Relaxed point defects in CuHf2N3 (R-3m)

Each is one defect in a periodic cell, named by the atoms that it adds and removes. Nearby atoms may have rearranged, and its site needn't be the most stable one. Unless it was free, the lattice is the bulk crystal's, which may come from another functional.

One N vacancy (Cu9Hf18N26, charge +3), loosely relaxed in r2SCAN:
53
Lattice="-1.6377 -4.7276 8.3183 -3.2754 -3.7821 -8.3183 4.9131 -8.5098 0" pbc="T T T"
N 1.629 -12.285 -8.307
N 1.621 -10.342 -6.004
N 0.016 -7.574 -6.008
N -1.654 -4.715 -6.004
Cu 0.019 -13.163 -4.161
Cu -1.595 -10.412 -4.161
Cu 1.556 -10.439 -4.157
Cu -3.205 -7.555 -4.179
Cu -0.153 -7.578 -4.165
Cu -1.648 -4.734 -4.155
N -0.026 -13.229 -2.31
N -1.666 -10.382 -2.303
N 1.617 -10.378 -2.306
N -3.3 -7.558 -2.322
N 0.004 -7.536 -2.315
N -1.655 -4.717 -2.308
Hf -1.666 -12.266 -1.468
Hf 1.618 -12.279 -1.457
Hf -0.036 -9.437 -1.466
Hf -1.649 -6.627 -1.47
Hf 1.652 -6.624 -1.453
Hf 0.005 -3.768 -1.47
Hf -0.01 -15.124 -1.441
Hf -3.289 -9.447 -1.361
Hf 3.27 -9.446 -1.444
N -1.632 -14.158 0.021
N 3.211 -11.351 0.05
N -1.657 -8.49 0.003
N 1.623 -8.522 0.02
N -0.044 -5.644 0.01
N 1.617 -2.826 0.001
N 1.612 -14.121 0.051
N 0.018 -11.355 0.057
Hf -0.173 -13.311 1.237
Hf 1.617 -10.208 1.235
Hf -1.505 -4.801 1.212
Hf -1.652 -10.39 1.437
Hf -3.307 -7.549 1.432
Hf -0.025 -1.869 1.43
Hf -0.033 -7.565 1.463
Hf 3.271 -7.558 1.489
Hf 1.622 -4.694 1.461
N 0.02 -9.461 2.31
N 3.221 -9.467 2.31
N -1.653 -6.563 2.301
N 1.618 -6.604 2.304
N -0.053 -3.794 2.303
Cu -1.603 -6.678 4.137
Cu -0.067 -9.315 4.152
Cu 2.642 -12.866 4.488
N 1.617 -12.278 5.976
N -0.019 -9.469 6.002
N -1.653 -6.602 5.993

One N vacancy (Cu9Hf18N26, charge -3, atomic moments summing to 1.4 μB), relaxed in r2SCAN:
53
Lattice="-1.6377 -4.7276 8.3183 -3.2754 -3.7821 -8.3183 4.9131 -8.5098 0" pbc="T T T"
N 1.624 -12.281 -8.292
N 1.646 -10.401 -5.995
N -0.013 -7.577 -5.996
N -1.615 -4.731 -6.024
Cu 1.773 -10.169 -4.151
Cu 0.181 -7.665 -4.157
Cu -1.629 -4.683 -4.174
N 0.003 -13.243 -2.302
N -1.66 -10.392 -2.331
N 1.647 -10.406 -2.301
N -3.292 -7.578 -2.326
N 0 -7.568 -2.312
N -1.652 -4.715 -2.319
Hf -0.012 -15.122 -1.406
Hf -1.615 -12.297 -1.383
Hf -3.272 -9.458 -1.438
Hf 0.008 -9.485 -1.382
Hf 3.262 -9.448 -1.412
Hf -1.658 -6.603 -1.402
Hf 1.64 -6.629 -1.434
Hf -0.022 -3.784 -1.416
Hf 1.625 -12.292 -1.281
N -1.633 -14.17 -0.006
N -0.036 -11.316 -0.033
N -1.626 -8.498 -0.001
N 1.634 -8.514 -0.003
N -3.244 -5.722 -0.01
N 0.001 -5.671 -0.028
N 1.635 -2.852 0.003
N -1.593 -2.833 -0.001
Hf 0.049 -13.188 1.394
Hf -1.592 -10.42 1.408
Hf 1.62 -10.438 1.417
Hf -0.001 -7.555 1.396
Hf 3.296 -7.567 1.438
Hf -3.266 -7.546 1.423
Hf -1.681 -4.7 1.431
Hf 1.639 -4.713 1.414
Hf 0.009 -1.884 1.419
N 3.292 -9.459 2.319
N 0.003 -9.424 2.32
N -1.622 -6.632 2.309
N 1.641 -6.616 2.292
N 0.013 -3.77 2.307
Cu 1.793 -12.293 3.941
Cu 1.608 -6.595 4.14
Cu -1.775 -6.356 4.143
Cu -0.321 -3.819 4.144
Cu 3.076 -9.733 4.163
Cu 0.191 -9.593 4.157
N 1.639 -12.295 5.983
N 0.005 -9.459 6.004
N -1.639 -6.601 5.995

One N vacancy (Cu9Hf18N26, charge -1), loosely relaxed in r2SCAN:
53
Lattice="-1.6377 -4.7276 8.3183 -3.2754 -3.7821 -8.3183 4.9131 -8.5098 0" pbc="T T T"
N 1.651 -10.387 -6.004
N 0.021 -7.552 -6.005
N -1.635 -4.725 -6.018
Cu 1.713 -10.148 -4.154
Cu 0.227 -7.68 -4.159
Cu -1.644 -4.706 -4.164
N 0.009 -13.236 -2.304
N -1.647 -10.395 -2.336
N 1.64 -10.409 -2.303
N -3.284 -7.568 -2.323
N 0.015 -7.563 -2.308
N -1.649 -4.72 -2.306
Hf -0.011 -15.132 -1.414
Hf -1.619 -12.292 -1.419
Hf 1.65 -12.299 -1.363
Hf -3.27 -9.46 -1.441
Hf 0.007 -9.472 -1.416
Hf 3.272 -9.446 -1.411
Hf -1.638 -6.624 -1.424
Hf 1.653 -6.631 -1.407
Hf 0.004 -3.782 -1.422
N -1.612 -14.169 0.024
N -0.026 -11.325 -0.009
N -1.632 -8.498 -0.013
N 1.637 -8.527 0.025
N 4.9 -8.502 0.014
N -3.253 -5.682 0.011
N 0.004 -5.672 0.006
N -1.618 -2.844 0.01
N 1.634 -2.847 -0.01
Hf -0.005 -13.232 1.42
Hf -1.643 -10.392 1.406
Hf 1.634 -10.392 1.423
Hf -3.277 -7.555 1.404
Hf -0.014 -7.558 1.415
Hf 3.289 -7.566 1.433
Hf 1.631 -4.709 1.421
Hf -0.004 -1.885 1.399
Hf -1.668 -4.704 1.468
N -0.001 -9.47 2.312
N 3.277 -9.466 2.312
N -1.645 -6.621 2.307
N 1.636 -6.613 2.29
N 0.002 -3.771 2.306
Cu 1.717 -12.318 3.947
Cu 1.614 -6.601 4.136
Cu -1.72 -6.378 4.148
Cu -0.265 -3.849 4.147
Cu 0.208 -9.582 4.157
Cu 3.085 -9.646 4.161
N 1.646 -12.296 5.99
N 0.008 -9.468 6.01
N -1.642 -6.609 5.997

One N vacancy (Cu9Hf18N26, charge -2, atomic moments summing to 0.7 μB), loosely relaxed in r2SCAN:
53
Lattice="-1.6377 -4.7276 8.3183 -3.2754 -3.7821 -8.3183 4.9131 -8.5098 0" pbc="T T T"
N 1.634 -12.28 -8.309
N 1.646 -10.388 -6.01
N 0.039 -7.555 -6.005
N -1.624 -4.72 -6.018
Cu 1.77 -10.14 -4.162
Cu 0.196 -7.687 -4.157
Cu -1.615 -4.687 -4.161
N 0.002 -13.24 -2.314
N -1.653 -10.396 -2.334
N 1.635 -10.411 -2.313
N -3.291 -7.571 -2.322
N 0.004 -7.566 -2.308
N -1.65 -4.724 -2.303
Hf -0.027 -15.137 -1.429
Hf -1.633 -12.304 -1.421
Hf -3.281 -9.462 -1.445
Hf -0.001 -9.476 -1.406
Hf 3.253 -9.459 -1.414
Hf -1.653 -6.617 -1.398
Hf 1.631 -6.634 -1.401
Hf -0.022 -3.792 -1.398
Hf 1.625 -12.299 -1.346
N -1.608 -14.156 0.012
N -0.034 -11.321 -0.02
N -1.618 -8.502 -0.002
N 1.637 -8.529 0.019
N -3.241 -5.691 0.002
N -0.001 -5.672 0.01
N -1.616 -2.842 0.001
N 1.645 -2.849 0
Hf 0.003 -13.231 1.394
Hf -1.625 -10.387 1.394
Hf 1.65 -10.398 1.422
Hf -0.005 -7.553 1.414
Hf 3.298 -7.565 1.427
Hf -3.259 -7.541 1.415
Hf -1.687 -4.682 1.45
Hf 1.635 -4.696 1.429
Hf 0.012 -1.877 1.409
N 0.013 -9.473 2.315
N 3.297 -9.45 2.31
N -1.629 -6.626 2.315
N 1.647 -6.609 2.287
N 0.014 -3.758 2.311
Cu 1.752 -12.27 3.956
Cu 1.608 -6.584 4.136
Cu -0.29 -3.816 4.147
Cu 3.05 -9.745 4.152
Cu 0.229 -9.596 4.161
Cu -1.756 -6.415 4.153
N 1.628 -12.299 5.99
N -0.003 -9.47 6.01
N -1.643 -6.612 6.002

One N vacancy (Cu9Hf18N26, charge -4, atomic moments summing to 0.7 μB), loosely relaxed in r2SCAN:
53
Lattice="-1.6377 -4.7276 8.3183 -3.2754 -3.7821 -8.3183 4.9131 -8.5098 0" pbc="T T T"
N 1.628 -12.276 -8.296
N -1.634 -6.633 -8.302
N 1.646 -10.386 -6.014
N 0.009 -7.584 -5.981
N -1.617 -4.725 -6.023
Cu 1.792 -10.14 -4.172
Cu -1.599 -4.684 -4.169
Cu 0.191 -7.683 -4.144
N -0.011 -13.252 -2.33
N -1.668 -10.39 -2.325
N 1.639 -10.399 -2.329
N -3.302 -7.58 -2.323
N -0.005 -7.569 -2.304
N -1.643 -4.729 -2.318
Hf -0.026 -15.113 -1.421
Hf -1.61 -12.3 -1.37
Hf -3.282 -9.459 -1.439
Hf 0.003 -9.5 -1.356
Hf 3.238 -9.462 -1.421
Hf -1.672 -6.602 -1.381
Hf 1.62 -6.628 -1.415
Hf -0.044 -3.79 -1.394
Hf 1.59 -12.287 -1.261
N -1.624 -14.159 0.005
N -0.046 -11.313 -0.034
N -1.624 -8.495 0.013
N 1.634 -8.523 0.01
N -3.233 -5.723 -0.001
N -0.011 -5.67 -0.01
N -1.595 -2.84 -0.003
Hf 0.036 -13.181 1.336
Hf -1.569 -10.42 1.378
Hf 1.616 -10.434 1.375
Hf -0.004 -7.555 1.403
Hf 3.311 -7.571 1.435
Hf -3.248 -7.539 1.416
Hf -1.675 -4.687 1.404
Hf 1.649 -4.696 1.424
Hf 0.024 -1.882 1.413
N 3.294 -9.458 2.3
N 0.025 -9.432 2.336
N -1.617 -6.621 2.319
N 1.649 -6.614 2.284
N 0.014 -3.766 2.311
Cu 1.789 -12.279 3.943
Cu 3.059 -9.767 4.139
Cu 1.607 -6.582 4.141
Cu -0.317 -3.817 4.146
Cu 0.222 -9.597 4.173
Cu -1.781 -6.388 4.155
N 1.629 -12.297 5.985
N -0.004 -9.459 6.016
N -1.641 -6.602 6.004

One Cu vacancy (Cu8Hf18N27, charge -1), loosely relaxed in r2SCAN:
53
Lattice="-1.6377 -4.7276 8.3183 -3.2754 -3.7821 -8.3183 4.9131 -8.5098 0" pbc="T T T"
N 1.636 -10.409 -6.013
N -0.006 -7.561 -6.01
N -1.638 -4.726 -6.01
Cu 0.076 -13.124 -4.159
Cu 1.571 -10.523 -4.162
Cu -3.128 -7.566 -4.161
Cu -0.145 -7.559 -4.159
Cu -1.644 -4.725 -4.152
N -0.002 -13.228 -2.307
N -1.641 -10.399 -2.304
N 1.629 -10.405 -2.308
N -3.274 -7.564 -2.31
N -0.011 -7.565 -2.31
N -1.645 -4.724 -2.297
Hf -0.034 -15.149 -1.444
Hf -1.636 -12.298 -1.413
Hf 1.638 -12.291 -1.415
Hf -3.278 -9.454 -1.426
Hf 0.007 -9.455 -1.414
Hf 3.278 -9.417 -1.444
Hf -1.636 -6.62 -1.409
Hf 1.676 -6.641 -1.445
Hf 0.005 -3.783 -1.41
N -0.013 -11.337 0.008
N -4.904 -8.514 -0.007
N -1.638 -8.508 0.001
N 1.626 -8.506 -0.009
N -3.272 -5.68 0.008
N 0.001 -5.673 -0.002
N -1.629 -2.835 0.008
N 1.636 -2.836 -0.001
Hf 0.025 -13.216 1.443
Hf -1.641 -10.398 1.428
Hf 1.632 -10.434 1.443
Hf -3.28 -7.557 1.414
Hf -0.004 -7.559 1.408
Hf 3.269 -7.559 1.414
Hf -1.674 -4.707 1.441
Hf 1.632 -4.724 1.409
Hf -0.008 -1.889 1.414
N 1.634 -12.288 2.28
N -0.004 -9.45 2.308
N 3.283 -9.448 2.305
N -1.635 -6.627 2.309
N 1.642 -6.619 2.302
N 0.009 -3.778 2.309
Cu -0.079 -9.332 4.157
Cu -1.555 -6.747 4.156
Cu 1.634 -6.61 4.157
N 1.639 -12.294 6.031
N -0.004 -9.446 6.007
N -1.637 -6.621 6.007
N 1.631 -10.39 8.31

One Hf vacancy (Cu9Hf17N27, charge -4), relaxed in r2SCAN:
53
Lattice="-1.6377 -4.7276 8.3183 -3.2754 -3.7821 -8.3183 4.9131 -8.5098 0" pbc="T T T"
N -1.632 -6.588 -8.254
N -3.254 -3.794 -8.271
N 1.616 -10.383 -6.033
N 0.011 -7.602 -5.989
N -1.645 -4.722 -5.99
Cu -1.62 -10.413 -4.173
Cu 1.611 -10.309 -4.196
Cu -3.25 -7.578 -4.152
Cu -1.57 -4.761 -4.169
Cu 0.033 -7.579 -4.13
N -0.162 -13.336 -2.395
N 1.642 -10.211 -2.394
N -1.477 -4.82 -2.372
N -1.654 -10.391 -2.314
N -3.273 -7.588 -2.301
N -0.01 -7.571 -2.27
Hf 1.646 -6.622 -1.461
Hf 0.044 -15.067 -1.444
Hf -1.552 -12.3 -1.439
Hf -3.259 -9.462 -1.353
Hf 0.053 -9.522 -1.438
Hf 3.244 -9.522 -1.443
Hf -1.663 -6.552 -1.431
Hf -0.069 -3.791 -1.432
N -1.625 -14.168 0.002
N 1.631 -8.528 0.003
N -0.016 -5.664 0.012
N -0.119 -11.28 0.083
N -1.662 -8.531 0.064
N -3.277 -5.81 0.078
N -1.518 -2.768 0.079
Hf 0.022 -13.223 1.311
Hf 1.636 -10.428 1.311
Hf -1.667 -4.712 1.315
Hf -3.275 -7.555 1.429
Hf -0.019 -7.572 1.413
Hf 3.289 -7.571 1.392
Hf 1.635 -4.708 1.411
Hf -0.006 -1.894 1.427
Hf -1.629 -10.406 1.457
N 1.641 -12.293 2.273
N 0.038 -9.445 2.33
N 3.25 -9.445 2.284
N -1.613 -6.596 2.319
N 1.642 -6.621 2.285
N -0.007 -3.814 2.317
Cu 3.18 -9.477 4.121
Cu 1.617 -12.283 4.151
Cu 0.032 -9.475 4.189
Cu -1.62 -6.632 4.168
N 1.644 -12.296 6.022
N 0 -9.443 6.048
N -1.616 -6.608 6.019

One Hf vacancy (Cu9Hf17N27, charge -3, atomic moments summing to 0.8 μB), loosely relaxed in r2SCAN:
53
Lattice="-1.6377 -4.7276 8.3183 -3.2754 -3.7821 -8.3183 4.9131 -8.5098 0" pbc="T T T"
N -1.641 -6.591 -8.26
N -3.253 -3.795 -8.273
N 1.622 -10.382 -6.031
N 0.012 -7.592 -5.992
N -1.64 -4.725 -5.966
Cu 1.609 -10.295 -4.196
Cu -1.598 -4.745 -4.159
Cu -3.243 -7.626 -4.148
Cu 0.045 -7.597 -4.132
N -0.155 -13.336 -2.398
N 1.646 -10.218 -2.399
N -1.486 -4.814 -2.395
N -1.654 -10.391 -2.318
N -3.268 -7.586 -2.3
N -0.024 -7.559 -2.276
Hf 1.64 -6.62 -1.459
Hf 0.033 -15.074 -1.448
Hf -1.551 -12.299 -1.445
Hf -3.262 -9.46 -1.36
Hf 0.05 -9.525 -1.443
Hf 3.245 -9.51 -1.447
Hf -1.671 -6.596 -1.397
Hf -0.036 -3.762 -1.397
N -1.626 -14.173 0.001
N 1.634 -8.525 0
N -0.01 -5.668 0.006
N -0.128 -11.273 0.072
N -1.664 -8.521 0.057
N -3.265 -5.812 0.072
N -1.511 -2.776 0.074
Hf 0.019 -13.222 1.313
Hf 1.634 -10.423 1.316
Hf -1.655 -4.718 1.329
Hf -1.627 -10.406 1.438
Hf -0.011 -7.573 1.421
Hf 3.291 -7.574 1.394
Hf -3.275 -7.543 1.428
Hf 1.64 -4.714 1.42
Hf -0.017 -1.901 1.427
N 1.64 -12.292 2.266
N 0.03 -9.451 2.328
N 3.252 -9.45 2.288
N -1.612 -6.601 2.325
N 1.646 -6.623 2.287
N -0.002 -3.813 2.324
Cu 1.577 -12.262 4.145
Cu 3.169 -9.481 4.123
Cu 1.637 -6.618 4.144
Cu 0.051 -9.476 4.188
Cu -1.569 -6.616 4.172
N 1.636 -12.291 6.013
N -0.017 -9.437 6.044
N -1.615 -6.614 6.019

One interstitial N atom (Cu9Hf18N28, charge +1), loosely relaxed in r2SCAN:
55
Lattice="-1.6377 -4.7276 8.3183 -3.2754 -3.7821 -8.3183 4.9131 -8.5098 0" pbc="T T T"
N 1.636 -12.296 -8.3
N -0.005 -9.448 -8.302
N 1.738 -10.353 -6.018
N 0 -7.568 -6.012
N -1.638 -4.73 -6.022
N -0.014 -11.341 -4.56
Cu 1.566 -10.379 -4.17
Cu 0.001 -7.469 -4.164
Cu -1.516 -4.813 -4.179
N -0.014 -13.251 -2.31
N -1.651 -10.396 -2.306
N 1.641 -10.39 -2.311
N -3.294 -7.567 -2.317
N 0.005 -7.571 -2.315
N -1.647 -4.727 -2.336
Hf -0.009 -15.14 -1.387
Hf -1.645 -12.299 -1.4
Hf 1.646 -12.3 -1.416
Hf -3.285 -9.453 -1.416
Hf 0.003 -9.451 -1.399
Hf 3.277 -9.446 -1.39
Hf -1.638 -6.618 -1.449
Hf 1.643 -6.625 -1.404
Hf -0.004 -3.788 -1.45
N 0.001 -11.351 -0.009
N -1.633 -8.512 -0.013
N 1.63 -8.513 0.017
N -3.262 -5.666 -0.024
N -0.007 -5.671 -0.018
N -1.639 -2.855 -0.023
Hf 0 -13.215 1.397
Hf -1.646 -10.401 1.428
Hf 1.614 -10.419 1.394
Hf -3.255 -7.573 1.38
Hf -0.027 -7.57 1.382
Hf -1.63 -4.735 1.42
Hf 1.627 -4.706 1.382
Hf 0.014 -1.909 1.381
Hf 3.27 -7.561 1.561
N 1.644 -12.297 2.309
N 3.277 -9.568 2.299
N 0.001 -9.458 2.304
N -1.637 -6.628 2.302
N 1.544 -6.567 2.299
N 0.004 -3.783 2.3
Cu 3.21 -9.407 4.148
Cu 1.661 -6.653 4.15
Cu 1.653 -12.29 4.161
Cu -0.08 -9.503 4.152
Cu -1.615 -6.612 4.153
Cu -0.009 -3.792 4.151
N 1.638 -12.294 6.012
N 0.004 -9.462 6.002
N -1.647 -6.607 6.002
N 0 -7.572 8.308

One interstitial N atom (Cu9Hf18N28, charge +3), loosely relaxed in r2SCAN:
55
Lattice="-1.6377 -4.7276 8.3183 -3.2754 -3.7821 -8.3183 4.9131 -8.5098 0" pbc="T T T"
N 0.103 -7.573 -6.024
N -1.583 -4.645 -6.042
N 1.933 -10.368 -5.651
N 1.007 -10.686 -5.032
Cu -3.199 -7.571 -4.201
Cu 0.022 -7.357 -4.186
Cu -1.444 -4.811 -4.204
Cu 0.226 -11.043 -3.456
N 0.074 -13.159 -2.378
N -1.505 -10.363 -2.401
N -3.198 -7.535 -2.352
N -1.563 -4.681 -2.358
N 1.653 -10.366 -2.284
N 0.066 -7.553 -2.338
Hf 0.082 -15.092 -1.508
Hf -1.605 -12.258 -1.452
Hf -3.194 -9.442 -1.516
Hf 3.323 -9.447 -1.534
Hf -1.546 -6.558 -1.506
Hf 1.695 -6.56 -1.517
Hf 1.763 -12.264 -1.429
Hf 0.072 -3.747 -1.431
Hf 0.077 -9.364 -1.347
N -1.564 -2.812 -0.053
N -1.533 -14.17 -0.005
N 0.052 -11.351 0.018
N -3.186 -11.301 -0.05
N -1.574 -8.47 -0.011
N 1.706 -8.456 -0.028
N -4.828 -8.427 -0.011
N -3.231 -5.65 -0.01
N 0.067 -5.627 -0.045
Hf 0.074 -13.059 1.239
Hf -3.072 -7.594 1.205
Hf 3.197 -7.613 1.176
Hf 1.715 -10.386 1.446
Hf 0.059 -7.509 1.431
Hf -1.55 -4.687 1.391
Hf 1.706 -4.696 1.392
Hf 0.068 -1.848 1.372
Hf -1.591 -10.387 1.468
N 3.351 -9.399 2.248
N 1.689 -12.281 2.275
N 0.072 -9.423 2.272
N -1.588 -6.591 2.271
N 1.727 -6.597 2.259
N 0.086 -3.738 2.269
Cu 1.746 -12.154 4.116
Cu 3.278 -9.646 4.098
Cu 0.055 -9.481 4.118
Cu -1.45 -6.584 4.114
Cu 1.275 -6.448 4.082
N 1.707 -12.258 5.961
N 0.073 -9.405 5.972
N -1.568 -6.572 5.96

One interstitial N atom (Cu9Hf18N28, charge -1), loosely relaxed in r2SCAN:
55
Lattice="-1.6377 -4.7276 8.3183 -3.2754 -3.7821 -8.3183 4.9131 -8.5098 0" pbc="T T T"
N 1.685 -10.437 -5.953
N -1.616 -4.759 -6.002
N 0.027 -7.565 -5.936
Cu -1.488 -4.692 -4.153
Cu 1.839 -10.436 -4.124
Cu -1.608 -10.344 -4.148
Cu -3.267 -7.571 -4.149
Cu 0.065 -7.475 -4.093
N 0.032 -13.258 -2.312
N 1.68 -10.415 -2.286
N -1.588 -10.307 -2.312
N -3.134 -7.626 -2.318
N -1.597 -4.734 -2.302
N 0.119 -7.53 -2.241
Hf 0.104 -15.195 -1.582
Hf -1.605 -12.235 -1.58
Hf 1.695 -12.302 -1.408
Hf -3.244 -9.477 -1.37
Hf 3.322 -9.467 -1.409
Hf 0.078 -9.427 -1.4
Hf -1.547 -6.62 -1.395
Hf 0.048 -3.797 -1.407
Hf 1.783 -6.582 -1.294
N -1.226 -14.813 0.009
N 0.03 -11.355 -0.021
N -3.296 -11.292 0.01
N -4.845 -8.601 0.007
N -1.582 -8.519 0.022
N 1.666 -8.55 0.031
N -3.211 -5.712 -0.025
N -0.013 -5.68 0.042
N 2.904 -5.071 0.007
N -1.638 -2.873 -0.011
Hf -0.093 -13.314 1.31
Hf 1.618 -10.473 1.412
Hf -1.629 -10.43 1.419
Hf -3.267 -7.592 1.422
Hf 0.001 -7.595 1.418
Hf -1.67 -4.769 1.408
Hf 0.023 -1.914 1.384
Hf 3.301 -7.665 1.593
Hf 1.592 -4.707 1.609
N 1.574 -12.371 2.254
N 3.28 -9.593 2.329
N 0.015 -9.484 2.294
N -1.621 -6.656 2.316
N 1.664 -6.647 2.33
N -0.087 -3.763 2.336
Cu 1.634 -12.386 4.107
Cu -0.122 -9.468 4.132
Cu 3.284 -9.591 4.167
Cu -1.728 -6.705 4.168
N 1.666 -12.33 5.952
N 0.009 -9.463 5.964
N -1.604 -6.632 6.016

One interstitial N atom (Cu9Hf18N28, charge -3), loosely relaxed in r2SCAN:
55
Lattice="-1.6377 -4.7276 8.3183 -3.2754 -3.7821 -8.3183 4.9131 -8.5098 0" pbc="T T T"
N -1.632 -4.733 -6.053
N 1.822 -10.297 -6.042
N 0.007 -7.558 -6.032
N 0.023 -11.356 -4.338
Cu 0.004 -7.538 -4.179
Cu -1.627 -4.727 -4.209
Cu 1.718 -10.339 -4.14
N -1.65 -4.724 -2.364
N 0.011 -7.558 -2.325
N -3.286 -7.537 -2.332
N -0.01 -13.283 -2.249
N -1.668 -10.391 -2.249
N 1.67 -10.374 -2.249
Hf 1.635 -12.294 -1.459
Hf -3.297 -9.448 -1.473
Hf -1.644 -6.621 -1.45
Hf -0.005 -3.783 -1.453
Hf -0.019 -15.147 -1.388
Hf -1.638 -12.302 -1.424
Hf 0.003 -9.46 -1.425
Hf 3.28 -9.434 -1.39
Hf 1.644 -6.629 -1.358
N -3.231 -5.666 -0.054
N -0.024 -5.661 -0.067
N -1.623 -2.879 -0.054
N -1.654 -14.111 -0.001
N -0.023 -11.335 -0.034
N -4.854 -8.548 -0.025
N -1.637 -8.504 -0.04
N 1.564 -8.536 0
Hf 0.004 -13.233 1.37
Hf -1.641 -10.402 1.38
Hf 1.635 -10.407 1.37
Hf -3.263 -7.566 1.35
Hf -0.004 -7.571 1.377
Hf -1.638 -4.728 1.379
Hf 1.637 -4.727 1.375
Hf 0.003 -1.903 1.35
Hf 3.28 -7.567 2.061
N 1.648 -12.298 2.271
N 3.276 -9.666 2.28
N -0.005 -9.47 2.288
N -1.633 -6.612 2.262
N 1.463 -6.522 2.297
N -0.005 -3.791 2.264
Cu 1.648 -12.297 4.144
Cu -0.044 -9.466 4.14
Cu -1.618 -6.59 4.122
Cu -0.042 -3.812 4.124
Cu 3.263 -9.553 4.181
Cu 1.564 -6.6 4.193
N 1.608 -12.278 6.025
N -0.004 -9.476 5.994
N -1.67 -6.631 5.984
N -0.007 -7.573 8.285

One interstitial N atom (Cu9Hf18N28, charge +2, atomic moments summing to 0.8 μB), loosely relaxed in r2SCAN:
55
Lattice="-1.6377 -4.7276 8.3183 -3.2754 -3.7821 -8.3183 4.9131 -8.5098 0" pbc="T T T"
N 0.098 -7.57 -6.027
N -1.584 -4.652 -6.042
N 1.863 -10.355 -5.763
N 0.915 -10.721 -5.113
Cu -3.199 -7.57 -4.201
Cu 0.051 -7.402 -4.182
Cu -1.438 -4.82 -4.205
Cu 0.245 -11.079 -3.463
N 0.082 -13.16 -2.382
N -1.511 -10.358 -2.388
N -3.199 -7.526 -2.352
N -1.564 -4.688 -2.359
N 1.668 -10.362 -2.268
N 0.071 -7.55 -2.328
Hf 0.083 -15.087 -1.493
Hf -1.591 -12.256 -1.451
Hf -3.196 -9.43 -1.503
Hf 3.333 -9.44 -1.51
Hf -1.546 -6.563 -1.491
Hf 1.705 -6.569 -1.487
Hf 1.768 -12.254 -1.424
Hf 0.07 -3.746 -1.448
Hf 0.092 -9.372 -1.346
N -3.184 -11.304 -0.055
N -1.555 -2.817 -0.051
N -1.544 -14.155 -0.018
N 0.052 -11.356 0.019
N -4.833 -8.45 -0.038
N -1.59 -8.467 -0.009
N 1.706 -8.456 -0.013
N -3.224 -5.645 -0.011
N 0.064 -5.625 -0.048
Hf -3.11 -7.575 1.244
Hf 0.079 -13.084 1.271
Hf 3.255 -7.58 1.259
Hf 1.711 -10.374 1.433
Hf 0.066 -7.512 1.416
Hf -1.553 -4.688 1.394
Hf 1.702 -4.693 1.386
Hf 0.072 -1.854 1.359
Hf -1.59 -10.384 1.461
N 3.357 -9.432 2.243
N 1.701 -12.268 2.275
N 0.07 -9.425 2.278
N -1.582 -6.587 2.264
N 1.688 -6.571 2.252
N 0.084 -3.736 2.267
Cu 1.75 -12.147 4.12
Cu 3.282 -9.653 4.095
Cu 0.026 -9.481 4.124
Cu -1.429 -6.532 4.109
Cu 1.316 -6.442 4.093
N 1.711 -12.251 5.967
N 0.079 -9.411 5.977
N -1.564 -6.575 5.955

One interstitial N atom (Cu9Hf18N28, charge -2, atomic moments summing to 0.8 μB), loosely relaxed in r2SCAN:
55
Lattice="-1.6377 -4.7276 8.3183 -3.2754 -3.7821 -8.3183 4.9131 -8.5098 0" pbc="T T T"
N -0.015 -9.418 -8.295
N 1.797 -10.308 -6.047
N -0.006 -7.552 -6.02
N -1.639 -4.731 -6.05
N 0.072 -11.382 -4.484
Cu 1.68 -10.353 -4.155
Cu 0 -7.523 -4.168
Cu -1.585 -4.757 -4.206
Cu -1.623 -10.418 -4.138
N -1.652 -4.725 -2.361
N -0.014 -13.272 -2.269
N -1.653 -10.397 -2.258
N 1.659 -10.376 -2.268
N 0.006 -7.562 -2.313
N -3.294 -7.543 -2.318
Hf 1.637 -12.294 -1.45
Hf -3.284 -9.454 -1.46
Hf -0.012 -3.785 -1.45
Hf -0.019 -15.139 -1.386
Hf -1.633 -12.299 -1.415
Hf 0.005 -9.461 -1.414
Hf 3.273 -9.438 -1.384
Hf -1.644 -6.613 -1.448
Hf 1.644 -6.626 -1.381
N -0.024 -5.661 -0.056
N -0.011 -11.344 -0.021
N -4.896 -8.523 0.01
N -1.642 -8.507 -0.029
N 1.596 -8.521 0.022
N -3.244 -5.659 -0.047
N -1.636 -2.875 -0.047
Hf -0.013 -13.22 1.396
Hf -1.652 -10.398 1.397
Hf 1.615 -10.403 1.395
Hf -3.263 -7.559 1.364
Hf -0.01 -7.557 1.392
Hf -1.645 -4.727 1.401
Hf 1.621 -4.727 1.39
Hf -0.003 -1.911 1.362
Hf 3.282 -7.569 1.81
N 1.641 -12.296 2.288
N 3.272 -9.641 2.272
N -0.016 -9.462 2.297
N -1.639 -6.611 2.282
N 1.491 -6.536 2.284
N -0.012 -3.789 2.285
Cu -0.048 -9.474 4.149
Cu -1.598 -6.59 4.14
Cu -0.029 -3.833 4.143
Cu 1.644 -12.297 4.153
Cu 3.255 -9.513 4.162
N 1.618 -12.284 6.024
N -0.002 -9.468 6.003
N -1.668 -6.62 5.999
N -0.008 -7.568 8.291
